Relaxed surfaces of Sc2RuIn (Fm-3m)

Miller indices refer to the conventional cell with roughly a = 6.7 Å. A slab's termination, or an adsorbate's site, needn't be the most stable one. Unless it was free, the lattice is the bulk crystal's, which may come from another functional.

A (100) slab (10 In, 10 Ru and 20 Sc atoms), relaxed in r2SCAN:
40
Lattice="6.7247 0 0 0 6.7247 0 0 0 31.7118" pbc="T T F"
In 4.348 0.986 7.995
In 5.728 4.348 7.995
Sc 1.332 2.153 8.063
Sc 2.02 5.515 8.063
Ru 0.089 0.009 9.274
Ru 3.262 3.372 9.274
Sc 5.525 1.987 10.578
Sc 4.551 5.349 10.578
Sc 2.136 1.098 10.736
Sc 1.216 4.46 10.736
In 3.447 3.268 12.329
In 6.629 6.63 12.329
Ru 6.618 3.345 12.635
Ru 3.457 6.707 12.635
Sc 1.675 1.62 14.088
Sc 1.677 4.982 14.088
Sc 5.08 1.654 14.16
Sc 4.996 5.017 14.16
In 0.048 3.34 15.832
Ru 3.334 3.34 15.832
Ru 0.017 6.702 15.832
In 3.304 6.702 15.832
Sc 4.996 1.663 17.505
Sc 5.08 5.025 17.505
Sc 1.677 1.697 17.577
Sc 1.675 5.06 17.577
Ru 6.618 3.335 19.029
Ru 3.457 6.697 19.029
In 6.629 0.049 19.336
In 3.447 3.412 19.336
Sc 1.216 2.219 20.929
Sc 2.136 5.581 20.929
Sc 4.551 1.33 21.087
Sc 5.525 4.692 21.087
Ru 3.262 3.308 22.39
Ru 0.089 6.67 22.39
Sc 2.02 1.164 23.602
Sc 1.332 4.527 23.602
In 5.728 2.331 23.67
In 4.348 5.694 23.67

A (100) slab (5 In, 5 Ru and 10 Sc atoms), relaxed in r2SCAN with the first 8 atoms held:
20
Lattice="4.7551 0 0 0 4.7551 0 0 0 30.0306" pbc="T T F"
Ru 0 0 12.494
In 2.378 2.378 12.494
Sc 2.378 0 14.175
Sc 0 2.378 14.175
In 0 0 15.856
Ru 2.378 2.378 15.856
Sc 2.378 0 17.537
Sc 0 2.378 17.537
Sc 2.378 0 7.497
Sc 0 2.378 7.497
Ru 2.378 2.378 8.959
In 0 0 9.115
Sc 2.378 0 10.821
Sc 0 2.378 10.821
Ru 0 0 19.092
In 2.378 2.378 19.257
Sc 2.378 0 20.938
Sc 0 2.378 20.938
Ru 2.378 2.378 22.202
In 0 0 22.839

A (110) slab (7 In, 7 Ru and 14 Sc atoms), relaxed in r2SCAN:
28
Lattice="4.7551 0 0 0 6.7247 0 0 0 29.1652" pbc="T T F"
In 0 3.362 7.304
Sc 2.378 1.599 7.41
Sc 2.378 5.126 7.41
Ru 0 0 7.814
In 2.378 0 9.839
Sc 0 1.694 9.806
Ru 2.378 3.362 9.776
Sc 0 5.03 9.806
Ru 0 0 12.241
Sc 2.378 1.688 12.208
In 0 3.362 12.211
Sc 2.378 5.037 12.208
In 2.378 0 14.583
Sc 0 1.677 14.583
Ru 2.378 3.362 14.583
Sc 0 5.047 14.583
Ru 0 0 16.925
Sc 2.378 1.688 16.957
In 0 3.362 16.954
Sc 2.378 5.037 16.957
In 2.378 0 19.327
Sc 0 1.694 19.359
Ru 2.378 3.362 19.389
Sc 0 5.03 19.359
Ru 0 0 21.351
Sc 2.378 1.599 21.755
Sc 2.378 5.126 21.755
In 0 3.362 21.861

A (331) slab (14 In, 14 Ru and 28 Sc atoms), relaxed in r2SCAN:
56
Lattice="9.5102 0 0 2.3775 10.3635 0 0 0 25.6993" pbc="T T F"
In 4.769 2.512 7.355
Sc 7.682 2.042 8.003
Sc 1.845 2.059 8.013
Sc 4.733 8.901 8.512
Sc 9.529 8.927 8.487
Ru 4.756 0.059 8.638
Ru 9.511 0.218 8.678
In 7.151 7.098 8.747
In 2.355 7.041 8.824
Sc 4.758 5.286 9.21
Sc 9.503 5.203 9.291
Ru 2.355 3.781 9.943
Ru 7.15 3.769 9.925
Sc 4.753 2.221 10.23
Sc 9.509 2.233 10.428
In 2.396 0.618 10.51
In 7.108 0.607 10.511
Sc 7.131 9.246 10.849
Sc 2.374 9.247 10.907
Ru 4.747 7.553 11.194
Ru 9.517 7.566 11.208
Sc 7.13 5.982 11.51
Sc 2.376 6.01 11.587
In 4.753 4.455 12.085
In 9.508 4.527 12.185
Sc 2.373 2.776 12.545
Sc 7.136 2.772 12.539
Ru 4.754 1.112 12.803
Ru 9.511 1.069 12.896
Sc 4.76 9.769 13.154
Sc 9.507 9.773 13.16
In 7.135 8.018 13.514
In 2.379 8.09 13.614
Sc 4.756 6.535 14.112
Sc 9.513 6.564 14.19
Ru 2.386 4.992 14.506
Ru 7.126 4.979 14.491
Sc 4.759 3.298 14.792
Sc 9.512 3.299 14.85
In 2.359 1.564 15.189
In 7.157 1.575 15.188
Sc 7.134 10.312 15.271
Sc 2.379 10.324 15.469
Ru 4.778 8.764 15.756
Ru 9.492 8.776 15.775
Sc 7.14 7.342 16.408
Sc 2.374 7.259 16.489
In 4.778 5.504 16.875
Ru 4.754 1.964 17.022
In 9.492 5.447 16.952
Ru 9.509 2.123 17.062
Sc 2.4 3.644 17.187
Sc 7.114 3.618 17.213
Sc 2.91 0.122 17.686
Sc 6.584 0.14 17.696
In 2.363 10.033 18.344

A (111) slab (8 In, 8 Ru and 16 Sc atoms), relaxed in r2SCAN:
32
Lattice="4.7551 0 0 0 8.236 0 0 0 30.43" pbc="T T F"
In 0 2.838 7.546
Sc 2.378 1.117 8.381
Sc 0 5.739 8.424
Ru 2.378 4.11 9.508
Ru 0 0.019 9.594
Sc 2.378 6.826 10.248
Sc 0 2.76 10.366
In 2.378 1.315 11.314
In 0 5.512 11.289
Sc 2.378 4.107 12.257
Sc 0 8.229 12.352
Ru 0 2.741 13.294
Ru 2.378 6.86 13.298
Sc 2.378 1.36 14.248
Sc 0 5.502 14.233
In 2.378 4.123 15.158
In 0 8.231 15.272
Sc 0 2.758 16.182
Sc 2.378 6.852 16.197
Ru 2.378 1.377 17.136
Ru 0 5.494 17.132
Sc 2.378 4.125 18.078
Sc 0 0.011 18.173
In 0 2.803 19.116
In 2.378 6.842 19.141
Sc 2.378 1.359 20.064
Sc 0 5.528 20.182
Ru 2.378 4.099 20.836
Ru 0 0.009 20.922
Sc 0 3.001 22.049
Sc 2.378 6.615 22.006
In 2.378 1.28 22.884
